Relaxed structures from a DFT study of these cases:
- an O vacancy with added F near the interface of amorphous Al2O3 on amorphous In3GaZn2O8
- an O vacancy near the interface of amorphous Al2O3 on amorphous In3GaZn2O8

They can include metastable forms and reference structures, such as a clean host or a free molecule. Learned potentials proposed many of the starting structures, and made any amorphous part.

A periodic cell (Al52FGa10In30O157Zn20, charge +1), relaxed in r2SCAN:
270
Lattice="11 0 0 0 11 0 0 0 26.1985" pbc="T T T"
O 7.546 9.477 0.25
O 0.346 10.072 0.212
In 8.241 3.519 0.411
In 2.557 3.745 0.643
O 5.544 7.158 0.617
Zn 6.949 0.24 0.825
Zn 3.611 0.337 0.781
O 9.232 5.184 1.011
Ga 5.731 5.27 1.049
In 3.473 7.454 1.106
In 9.4 9.114 1.09
O 5.984 3.193 1.156
O 1.324 7.733 1.166
O 3.855 5.216 1.419
In 0.094 6.033 1.428
Zn 0.048 2.434 1.631
O 9.182 2.24 1.722
O 3.274 9.673 1.741
O 3.294 2.04 1.912
Zn 1.339 9.719 1.962
O 1.039 3.988 2.278
O 5.846 0.115 2.433
O 9.435 7.496 2.416
O 0.86 0.797 2.564
O 8.845 10.529 2.574
Zn 8.455 5.733 2.712
In 5.33 2.125 2.796
O 6.524 5.631 2.757
O 3.944 7.259 3.172
Zn 4.109 5.182 3.418
Ga 10.321 0.109 3.502
Ga 2.337 1.547 3.467
Zn 8.865 2.734 3.543
O 0.559 6.519 3.628
O 0.229 9.446 3.627
In 4.282 9.463 3.569
O 7.156 1.972 3.948
O 9.43 4.512 4.019
Ga 10.179 7.742 4.126
In 7.257 10.704 4.15
O 4.694 3.522 4.212
O 6.146 8.93 4.219
O 3.545 0.379 4.273
In 0.633 4.442 4.324
Zn 2.308 7.125 4.281
O 10.034 1.502 4.621
In 6.396 6.889 4.563
O 2.642 5.295 4.827
O 1.757 2.581 4.879
O 8.523 7.131 5.019
O 2.941 8.722 5.213
Zn 1.171 9.491 5.358
In 6.306 2.882 5.632
O 8.819 10.161 5.585
O 6.832 4.995 5.685
O 10.828 8.11 5.909
Zn 4.3 0.512 6.041
O 6.337 0.502 5.996
In 8.938 5.012 6.059
In 3.136 3.878 6.172
O 0.084 4.836 6.325
O 5.159 6.948 6.278
In 9.124 1.041 6.476
Zn 1.157 1.579 6.495
O 4.51 2.377 6.625
O 8.128 2.961 6.758
In 8.847 8.413 6.844
O 1.214 10.651 6.845
Zn 0.37 6.569 7.063
In 3.862 8.262 7.11
Zn 5.84 5.48 7.313
O 10.612 1.883 7.553
O 4.282 10.315 7.618
O 2.095 2.841 7.709
O 9.339 6.444 7.666
O 1.761 7.769 7.862
O 7.145 8.767 8.008
In 6.402 10.778 8.014
O 4.149 4.722 8.071
Ga 0.891 9.475 8.188
O 8.319 0.569 8.402
In 3.959 2.56 8.697
O 10.14 9.183 8.801
O 5.911 1.717 8.944
In 7.754 2.776 8.852
O 6.805 4.835 8.927
In 0.348 3.021 9.063
O 4.337 8.034 9.222
Zn 8.623 5.602 9.256
O 9.424 3.854 9.701
Zn 2.269 7.527 9.799
O 1.765 9.68 9.815
In 3.888 10.134 9.821
In 6.523 8.138 9.893
O 3.194 1.116 10.021
In 4.808 5.221 10.034
In 9.241 0.075 10.175
Ga 10.129 8.061 10.335
O 6.012 10.173 10.257
O 10.789 1.391 10.444
O 1.794 3.719 10.361
O 8.48 7.194 10.434
O 0.514 6.924 10.594
Zn 1.419 0.433 10.662
O 4.59 3.279 10.726
O 7.926 1.687 10.899
Zn 5.944 1.794 10.954
O 3.19 6.312 11.033
O 5.987 6.501 11.181
Ga 2.947 2.702 11.532
O 9.806 9.507 11.539
In 9.251 2.947 11.844
In 1.427 5.317 11.764
O 3.679 9.507 11.941
Zn 7.855 6.387 12.167
O 2.053 1.243 12.333
In 4.445 7.477 12.3
O 10.789 4.106 12.422
Zn 5.555 10.344 12.412
O 7.901 4.513 12.611
O 5.295 1.184 12.656
O 6.208 8.594 12.684
O 2.798 4.024 12.815
O 9.982 1.427 13.339
Ga 9.907 8.936 13.314
Ga 0.802 1.415 13.626
O 8.652 7.555 13.561
In 2.477 9.534 13.634
O 0.632 8.414 13.704
O 1.049 5.699 13.998
O 3.369 7.578 14.006
Al 0.116 4.271 14.104
O 5.488 3.704 14.183
Al 7.195 4.159 14.166
Ga 5.886 1.827 14.252
Zn 3.697 4.362 14.385
O 7.657 2.46 14.536
In 7.091 8.652 14.541
O 1.3 10.955 14.617
O 0.939 2.884 14.736
O 6.445 10.634 14.701
O 9.36 9.896 14.849
Al 0.827 7.126 14.918
F 9.652 4.737 14.975
In 9.096 1.076 15.234
O 7.243 5.586 15.289
O 3.093 9.416 15.721
O 10.29 7.267 15.818
Al 3.645 7.65 15.84
O 4.031 5.762 15.854
O 5.643 7.669 15.892
O 5.233 1.536 16.014
Al 8.805 6.275 15.998
O 1.94 6.922 16.244
O 2.99 3.532 16.286
Al 9.82 8.938 16.305
Al 1.842 10.535 16.299
Al 6.183 0.076 16.381
Al 5.736 5.82 16.353
Al 1.206 2.658 16.514
O 8.149 8.152 16.573
O 10.353 2.129 16.652
Al 2.365 5.218 16.701
O 7.888 0.333 16.869
O 2.028 1.161 16.912
Al 4.515 2.863 16.977
O 0.642 4.335 17.04
O 0.299 9.732 16.956
O 5.72 4.166 17.195
Al 9.775 3.609 17.449
O 8.852 5.157 17.392
O 5.532 9.792 17.376
Al 6.531 8.208 17.473
O 8.034 2.883 17.856
O 6.596 6.379 17.935
O 3.882 7.749 17.857
Al 7.254 4.458 18.082
O 2.607 10.267 18.218
Al 4.103 9.406 18.34
Al 7.922 1.237 18.395
O 4.174 2.063 18.49
O 2.555 5.318 18.454
Al 2.519 1.15 18.748
Al 0.846 9.639 18.696
O 1.408 2.605 18.832
Al 2.721 6.98 18.952
O 6.439 0.609 19.143
Al 1.117 4.402 19.109
O 10.173 3.519 19.215
O 1.335 8.014 19.168
O 6.837 8.536 19.216
O 10.156 9.114 19.283
O 9.334 0.909 19.407
O 0.023 5.771 19.443
O 0.801 0.238 19.571
Al 10.88 1.882 19.582
Al 7.205 6.804 19.692
O 7.503 4.779 19.841
Al 10.664 7.457 19.918
Al 5.058 1.566 19.986
Al 9.426 5.063 20.004
O 8.918 6.832 20.035
O 4.53 9.378 20.13
Al 6.369 9.994 20.285
Al 9.477 10.367 20.284
O 3.334 0.9 20.429
O 3.42 6.805 20.558
O 1.821 4.344 20.917
O 5.915 6.406 20.862
O 5.917 2.856 20.967
O 7.958 10.226 21.064
O 0.427 1.927 21.307
Al 6.111 4.656 21.328
Al 4.815 7.783 21.306
O 5.563 0.384 21.384
Al 0.951 0.213 21.494
O 2.062 9.835 21.547
Al 3.783 10.491 21.497
O 0.142 7.441 21.632
O 9.828 4.655 21.666
Al 2.932 5.525 21.66
O 10.404 10.424 21.756
O 6.163 8.8 21.951
Al 1.363 3.123 22.111
O 4.349 4.589 22.205
Al 6.496 1.692 22.312
Al 1.686 8.177 22.402
Al 0.104 5.779 22.561
O 3.618 8.305 22.586
O 8.158 2.296 22.697
Al 7.538 9.59 22.66
O 7.166 4.868 22.828
O 1.884 6.332 22.827
O 2.753 2.43 23.013
Al 8.793 4.09 22.989
O 3.97 10.929 23.304
O 1.013 0.43 23.444
O 0.637 4.074 23.356
Al 4.13 3.417 23.522
O 8.954 8.909 23.482
Al 10.427 10.006 23.451
O 7.01 0.093 23.569
O 5.573 2.401 23.69
O 9.811 5.902 23.802
Al 2.645 0.878 23.895
O 0.722 8.815 23.871
O 4.972 6.436 24.065
Al 6.521 5.766 24.239
Al 4.113 7.907 24.218
Al 8.53 1.509 24.273
Al 9.215 7.39 24.44
Al 5.396 10.8 24.362
O 9.821 0.331 24.581
O 9.324 3.362 24.61
O 5.359 9.095 24.819
O 7.519 7.117 24.852
Al 0.047 3.868 24.982
O 3.991 3.394 25.303
Al 0.522 0.616 25.376
O 2.788 8.046 25.352
O 2.339 0.633 25.571
Al 5.668 2.587 25.598
O 6.565 4.603 25.575
Al 0.994 8.411 25.635
O 7.444 1.785 25.662
O 5.173 0.765 25.837
O 10.234 7.78 25.817
Al 6.519 8.215 25.838
O 0.445 2.344 25.87
O 1.004 4.968 25.979

A periodic cell (Al52FGa10In30O157Zn20, charge +1), relaxed in r2SCAN:
270
Lattice="11 0 0 0 11 0 0 0 26.1985" pbc="T T T"
O 0.375 10.118 0.207
In 8.276 3.509 0.349
O 7.546 9.457 0.259
In 2.537 3.756 0.603
O 5.563 7.119 0.586
Zn 3.585 0.371 0.782
Zn 6.933 0.212 0.853
Ga 5.731 5.235 1.047
O 9.257 5.185 0.973
In 3.5 7.457 1.105
In 9.41 9.152 1.111
O 5.975 3.185 1.159
O 1.359 7.766 1.181
O 3.851 5.213 1.412
In 0.108 6.069 1.421
Zn 0.037 2.493 1.6
O 9.174 2.264 1.722
O 3.282 9.7 1.732
O 3.289 2.073 1.907
Zn 1.346 9.754 1.959
O 1.037 4.025 2.275
O 9.425 7.507 2.414
O 5.836 0.122 2.459
O 0.85 0.844 2.553
O 8.826 10.57 2.569
O 6.53 5.63 2.748
Zn 8.455 5.737 2.664
In 5.314 2.139 2.809
O 3.978 7.274 3.168
Zn 4.091 5.189 3.405
Ga 10.311 0.163 3.483
Ga 2.325 1.589 3.456
Zn 8.846 2.773 3.532
O 0.565 6.558 3.622
O 0.204 9.487 3.602
In 4.299 9.511 3.551
O 7.144 2 3.954
O 9.421 4.549 4.008
Ga 10.169 7.762 4.117
O 4.679 3.542 4.226
O 6.145 8.959 4.241
In 7.253 10.735 4.167
O 3.555 0.435 4.262
In 0.624 4.479 4.314
Zn 2.324 7.157 4.261
In 6.382 6.907 4.541
O 10.018 1.543 4.618
O 2.638 5.328 4.826
O 1.748 2.618 4.871
O 8.51 7.165 5.018
O 2.947 8.769 5.174
Zn 1.167 9.523 5.318
In 6.301 2.912 5.641
O 8.812 10.208 5.588
O 6.818 5.025 5.683
O 10.823 8.151 5.888
O 6.328 0.548 6.009
Zn 4.283 0.556 6.043
In 8.927 5.058 6.045
In 3.135 3.896 6.153
O 0.07 4.874 6.314
O 5.152 6.978 6.272
In 9.105 1.087 6.477
Zn 1.144 1.61 6.475
O 4.507 2.412 6.65
O 8.122 3.005 6.773
In 8.837 8.455 6.826
O 1.26 10.685 6.802
Zn 0.37 6.611 7.041
In 3.869 8.32 7.075
Zn 5.827 5.511 7.308
O 10.615 1.87 7.56
O 4.275 10.365 7.627
O 2.077 2.876 7.696
O 9.334 6.491 7.653
O 1.778 7.818 7.809
O 7.133 8.822 7.985
In 6.386 10.836 8.027
O 4.144 4.748 8.087
Ga 0.901 9.518 8.142
O 8.292 0.634 8.416
In 3.925 2.612 8.719
O 10.139 9.248 8.73
In 7.748 2.826 8.874
O 6.798 4.873 8.928
O 5.882 1.784 8.991
In 0.338 3.038 9.059
Zn 8.632 5.632 9.236
O 4.33 8.075 9.205
O 9.44 3.898 9.692
Zn 2.333 7.599 9.74
O 1.776 9.711 9.776
In 3.895 10.185 9.836
In 6.515 8.165 9.853
O 3.175 1.163 10.042
In 4.815 5.234 10.033
In 9.215 0.142 10.186
O 1.859 3.769 10.305
Ga 10.096 8.135 10.251
O 6.014 10.193 10.258
O 10.794 1.416 10.424
O 0.501 7.001 10.42
O 8.474 7.24 10.395
Zn 1.396 0.426 10.653
O 4.541 3.336 10.839
O 7.92 1.753 10.921
Zn 5.927 1.854 10.989
O 3.18 6.332 11.026
O 5.992 6.533 11.154
Ga 2.883 2.708 11.543
In 1.324 5.44 11.541
O 9.828 9.551 11.492
In 9.265 2.964 11.918
O 3.677 9.498 11.939
Zn 7.86 6.434 12.142
O 2.006 1.237 12.331
O 10.972 3.944 12.275
In 4.475 7.491 12.29
Zn 5.569 10.339 12.447
O 5.266 1.174 12.649
O 7.924 4.545 12.561
O 6.222 8.596 12.725
O 2.579 3.953 12.98
O 9.954 1.346 13.317
Ga 9.913 8.968 13.272
O 8.667 7.591 13.5
Ga 0.754 1.261 13.642
Al 0.877 4.063 13.74
O 0.62 8.396 13.681
In 2.492 9.45 13.651
O 0.974 5.766 13.785
O 3.418 7.521 14
O 5.502 3.691 14.083
Al 7.212 4.146 14.105
Ga 5.894 1.791 14.242
Zn 3.78 4.387 14.391
O 7.66 2.45 14.475
In 7.137 8.659 14.581
O 1.318 10.858 14.631
O 6.421 10.655 14.683
O 0.962 2.714 14.775
O 9.404 9.918 14.812
F 9.704 4.637 14.876
Al 0.747 7.066 14.864
In 9.084 1.083 15.242
O 7.272 5.55 15.249
O 3.084 9.339 15.737
Al 8.982 5.92 15.801
O 10.204 7.225 15.782
Al 3.646 7.59 15.84
O 4.068 5.729 15.874
O 5.661 7.649 15.91
O 5.228 1.546 16.003
O 1.905 6.811 16.153
O 2.995 3.505 16.286
Al 9.786 8.925 16.281
Al 1.841 10.464 16.324
Al 6.16 0.067 16.376
Al 5.792 5.828 16.36
Al 1.196 2.589 16.552
O 8.088 8.472 16.598
O 10.361 2.05 16.704
Al 2.361 5.166 16.727
O 7.848 0.38 16.852
O 2.04 1.097 16.925
Al 4.525 2.855 16.991
O 0.287 9.666 16.966
O 0.651 4.27 17.09
O 5.746 4.156 17.191
O 8.881 5.077 17.353
O 5.501 9.793 17.386
Al 9.791 3.539 17.48
Al 6.563 8.24 17.477
O 3.851 7.703 17.849
O 8.043 2.848 17.898
O 6.664 6.375 17.924
Al 7.284 4.434 18.078
O 2.591 10.206 18.232
Al 7.915 1.2 18.412
Al 4.094 9.356 18.35
O 4.178 2.031 18.491
O 2.553 5.285 18.469
Al 0.829 9.587 18.711
Al 2.521 1.093 18.754
O 1.412 2.55 18.84
Al 2.722 6.941 18.975
Al 1.113 4.354 19.116
O 6.444 0.564 19.178
O 1.328 7.962 19.18
O 6.831 8.516 19.237
O 10.178 3.477 19.258
O 10.161 9.072 19.331
O 9.329 0.863 19.422
O 0.022 5.722 19.485
O 0.797 0.192 19.586
Al 10.881 1.831 19.591
Al 7.219 6.786 19.682
O 7.518 4.741 19.843
Al 10.667 7.415 19.947
Al 5.049 1.513 19.982
Al 9.43 5.027 20.053
O 8.923 6.797 20.063
O 4.532 9.33 20.143
Al 6.372 9.955 20.309
Al 9.474 10.329 20.311
O 3.346 0.835 20.425
O 3.441 6.768 20.567
O 5.928 6.37 20.848
O 1.84 4.303 20.912
O 5.909 2.814 20.953
O 7.958 10.193 21.098
O 0.429 1.895 21.316
Al 6.108 4.623 21.307
Al 4.833 7.742 21.313
O 5.554 0.333 21.414
Al 0.944 0.18 21.506
Al 3.776 10.423 21.523
O 2.048 9.801 21.563
O 9.789 4.654 21.743
Al 2.949 5.484 21.656
O 0.154 7.398 21.659
O 10.399 10.4 21.784
O 6.18 8.752 21.967
Al 1.385 3.085 22.109
O 4.366 4.549 22.195
Al 6.456 1.657 22.285
Al 1.697 8.147 22.419
Al 0.153 5.751 22.6
O 3.639 8.313 22.58
O 8.139 2.168 22.674
Al 7.561 9.519 22.682
O 7.165 4.792 22.812
O 1.937 6.316 22.827
Al 8.723 3.895 22.926
O 2.781 2.384 22.985
O 0.694 4.058 23.343
O 3.962 10.891 23.337
O 1.008 0.409 23.463
Al 4.141 3.381 23.513
O 8.988 8.864 23.506
Al 10.454 9.982 23.48
O 7.037 0.025 23.622
O 5.58 2.352 23.688
Al 2.642 0.863 23.905
O 0.746 8.791 23.888
O 10.067 5.918 23.988
O 5.021 6.432 24.009
Al 6.552 5.726 24.222
Al 4.139 7.885 24.208
Al 8.415 1.32 24.256
Al 5.393 10.767 24.388
Al 9.288 7.365 24.494
O 9.809 0.299 24.595
O 9.284 3.405 24.564
O 7.573 7.063 24.846
O 5.392 9.059 24.817
Al 10.977 4.037 24.938
O 4.002 3.388 25.288
Al 0.497 0.691 25.378
O 2.821 8.047 25.352
O 2.319 0.736 25.588
Al 5.668 2.575 25.608
O 6.562 4.563 25.558
O 7.435 1.753 25.672
Al 1.025 8.437 25.655
O 0.384 2.437 25.837
Al 6.557 8.172 25.825
O 5.167 0.746 25.85
O 10.257 7.83 25.881
O 1.033 5.026 25.977

A periodic cell (Al52FGa10In30O157Zn20, net moment 1 μB), relaxed in r2SCAN:
270
Lattice="11 0 0 0 11 0 0 0 26.1985" pbc="T T T"
O 7.556 9.482 0.234
O 0.357 10.072 0.198
In 8.228 3.528 0.425
In 2.562 3.739 0.647
O 5.537 7.16 0.597
Zn 3.628 0.335 0.785
Zn 6.986 0.25 0.832
O 9.238 5.191 0.991
Ga 5.729 5.272 1.043
O 5.987 3.19 1.146
In 3.468 7.454 1.104
In 9.407 9.111 1.089
O 1.32 7.732 1.154
O 3.856 5.217 1.41
In 0.104 6.021 1.438
Zn 0.046 2.423 1.637
O 9.179 2.241 1.715
O 3.277 9.668 1.731
O 3.292 2.038 1.904
Zn 1.342 9.723 1.962
O 1.037 3.982 2.27
O 5.852 0.12 2.409
O 9.44 7.492 2.406
O 0.858 0.788 2.561
O 8.845 10.539 2.552
O 6.532 5.63 2.736
Zn 8.462 5.732 2.706
In 5.33 2.123 2.794
O 3.937 7.254 3.163
Zn 4.114 5.187 3.418
Ga 10.314 0.098 3.512
Ga 2.338 1.542 3.465
Zn 8.864 2.732 3.544
O 0.56 6.51 3.616
O 0.225 9.438 3.616
In 4.278 9.454 3.57
O 7.156 1.97 3.94
O 9.433 4.512 4.008
Ga 10.181 7.732 4.122
In 7.253 10.703 4.144
O 4.7 3.526 4.2
O 6.155 8.922 4.186
O 3.561 0.381 4.258
In 0.634 4.431 4.325
Zn 2.306 7.12 4.289
O 10.041 1.508 4.613
In 6.402 6.884 4.56
O 2.639 5.288 4.817
O 1.763 2.577 4.876
O 8.528 7.126 5.008
O 2.938 8.723 5.203
Zn 1.166 9.486 5.355
In 6.306 2.882 5.628
O 8.838 10.162 5.556
O 6.833 4.995 5.678
O 10.835 8.098 5.899
Zn 4.298 0.511 6.038
O 6.336 0.495 5.987
In 8.939 5.006 6.058
In 3.136 3.89 6.183
O 0.085 4.828 6.323
O 5.147 6.942 6.261
In 9.126 1.039 6.471
Zn 1.167 1.571 6.495
O 4.508 2.377 6.617
O 8.132 2.96 6.751
In 8.854 8.414 6.836
O 1.217 10.643 6.842
Zn 0.369 6.561 7.071
In 3.856 8.256 7.108
Zn 5.842 5.488 7.31
O 10.619 1.869 7.549
O 4.277 10.315 7.616
O 2.096 2.839 7.71
O 9.34 6.441 7.66
O 1.758 7.762 7.863
O 7.14 8.765 7.981
In 6.4 10.778 8.011
O 4.151 4.719 8.069
Ga 0.887 9.468 8.187
O 8.317 0.574 8.397
In 3.961 2.559 8.696
In 7.751 2.775 8.847
O 10.136 9.172 8.8
O 6.805 4.838 8.925
O 5.905 1.712 8.95
In 0.344 3.02 9.055
O 4.332 8.024 9.221
Zn 8.627 5.602 9.254
O 9.426 3.854 9.7
Zn 2.278 7.519 9.8
O 1.758 9.682 9.815
In 3.878 10.134 9.81
In 6.528 8.12 9.867
O 3.182 1.123 10.03
In 4.818 5.226 10.033
In 9.223 0.064 10.184
Ga 10.137 8.053 10.338
O 6.008 10.155 10.253
O 1.79 3.706 10.364
O 8.49 7.183 10.445
O 10.768 1.399 10.455
O 0.528 6.919 10.604
Zn 1.396 0.428 10.658
O 4.588 3.284 10.733
O 7.92 1.692 10.906
Zn 5.95 1.831 10.97
O 3.2 6.305 11.047
O 5.997 6.501 11.2
Ga 2.943 2.679 11.522
O 9.823 9.491 11.556
In 9.266 2.948 11.827
In 1.438 5.307 11.758
O 3.677 9.501 11.935
Zn 7.853 6.377 12.174
O 2.046 1.219 12.337
In 4.454 7.481 12.305
Zn 5.565 10.344 12.339
O 10.786 4.128 12.431
O 7.9 4.497 12.621
O 5.302 1.172 12.662
O 6.208 8.609 12.712
O 2.783 3.992 12.82
O 9.981 1.432 13.348
Ga 9.913 8.907 13.32
Ga 0.8 1.405 13.628
O 8.654 7.528 13.599
In 2.481 9.538 13.631
O 0.642 8.403 13.724
O 1.084 5.682 14.042
O 3.373 7.586 14.014
Al 0.13 4.268 14.108
O 5.485 3.668 14.199
Al 7.185 4.138 14.168
Ga 5.903 1.78 14.269
Zn 3.701 4.341 14.374
In 7.101 8.679 14.549
O 7.66 2.451 14.569
O 1.299 10.95 14.627
O 0.937 2.874 14.743
O 6.484 10.674 14.735
Al 0.844 7.122 14.936
O 9.367 9.886 14.853
F 9.665 4.747 14.978
In 9.1 1.065 15.238
O 7.239 5.567 15.292
O 3.103 9.421 15.732
O 4.035 5.757 15.848
O 10.303 7.262 15.835
Al 3.654 7.654 15.839
O 5.648 7.667 15.897
O 5.242 1.532 16.045
Al 8.813 6.266 15.967
O 2.991 3.527 16.291
Al 5.738 5.817 16.349
O 1.953 6.93 16.268
Al 9.827 8.932 16.31
Al 1.845 10.534 16.302
Al 6.206 0.087 16.42
Al 1.208 2.655 16.516
O 8.153 8.155 16.575
O 10.358 2.126 16.664
Al 2.377 5.217 16.695
O 7.917 0.325 16.899
O 2.03 1.158 16.923
Al 4.519 2.865 16.984
O 0.648 4.333 17.049
O 0.303 9.731 16.964
O 5.718 4.17 17.207
Al 9.778 3.612 17.446
O 8.857 5.16 17.382
O 5.542 9.789 17.383
Al 6.538 8.203 17.472
O 8.037 2.889 17.862
O 6.602 6.377 17.937
O 3.894 7.747 17.863
Al 7.259 4.467 18.077
O 2.612 10.268 18.23
Al 4.107 9.405 18.337
Al 7.934 1.246 18.409
O 4.173 2.071 18.502
O 2.562 5.316 18.452
Al 0.852 9.642 18.702
Al 2.523 1.152 18.755
O 1.414 2.607 18.843
Al 2.724 6.979 18.945
O 6.441 0.614 19.137
Al 1.12 4.404 19.098
O 10.177 3.524 19.214
O 1.339 8.015 19.169
O 6.843 8.534 19.217
O 10.162 9.119 19.29
O 9.338 0.921 19.426
O 0.027 5.775 19.437
O 0.802 0.242 19.576
Al 10.886 1.889 19.587
Al 7.21 6.803 19.69
O 7.511 4.782 19.839
Al 10.668 7.459 19.916
Al 5.061 1.568 19.991
Al 9.432 5.065 19.998
O 8.923 6.834 20.036
O 4.535 9.378 20.128
Al 6.372 9.993 20.28
Al 9.483 10.372 20.289
O 3.335 0.901 20.437
O 3.422 6.806 20.555
O 1.818 4.351 20.917
O 5.917 6.404 20.856
O 5.929 2.852 20.968
O 7.961 10.229 21.06
O 0.43 1.932 21.312
Al 6.117 4.653 21.324
Al 4.819 7.781 21.302
O 5.567 0.382 21.377
Al 0.956 0.218 21.5
O 2.061 9.833 21.54
Al 3.785 10.486 21.497
O 0.145 7.441 21.63
O 9.838 4.656 21.659
Al 2.935 5.527 21.656
O 10.408 10.43 21.761
O 6.17 8.796 21.944
Al 1.365 3.13 22.113
O 4.352 4.586 22.193
Al 6.509 1.683 22.318
Al 1.688 8.181 22.398
Al 0.109 5.781 22.557
O 3.622 8.315 22.58
O 8.168 2.306 22.697
Al 7.537 9.594 22.656
O 7.17 4.875 22.822
O 1.889 6.336 22.824
O 2.757 2.438 23.01
Al 8.803 4.112 22.992
O 3.974 10.933 23.299
O 1.027 0.435 23.44
O 0.637 4.08 23.358
Al 4.137 3.422 23.518
O 8.954 8.914 23.476
Al 10.426 10.008 23.454
O 7.001 0.094 23.552
O 5.579 2.406 23.683
O 9.796 5.904 23.783
Al 2.656 0.888 23.896
O 0.724 8.819 23.863
O 4.97 6.438 24.037
Al 6.518 5.771 24.233
Al 4.115 7.908 24.213
Al 8.565 1.549 24.28
Al 9.209 7.393 24.433
Al 5.399 10.802 24.36
O 9.832 0.341 24.575
O 9.332 3.368 24.608
O 7.514 7.123 24.841
O 5.361 9.095 24.81
Al 0.056 3.866 24.989
O 3.995 3.395 25.296
O 2.787 8.044 25.341
Al 0.536 0.615 25.376
O 2.351 0.639 25.57
Al 5.671 2.583 25.592
O 6.564 4.608 25.565
Al 0.994 8.411 25.63
O 7.453 1.79 25.652
O 5.177 0.77 25.826
O 10.233 7.788 25.8
Al 6.521 8.222 25.836
O 0.447 2.341 25.868
O 1.013 4.97 25.975
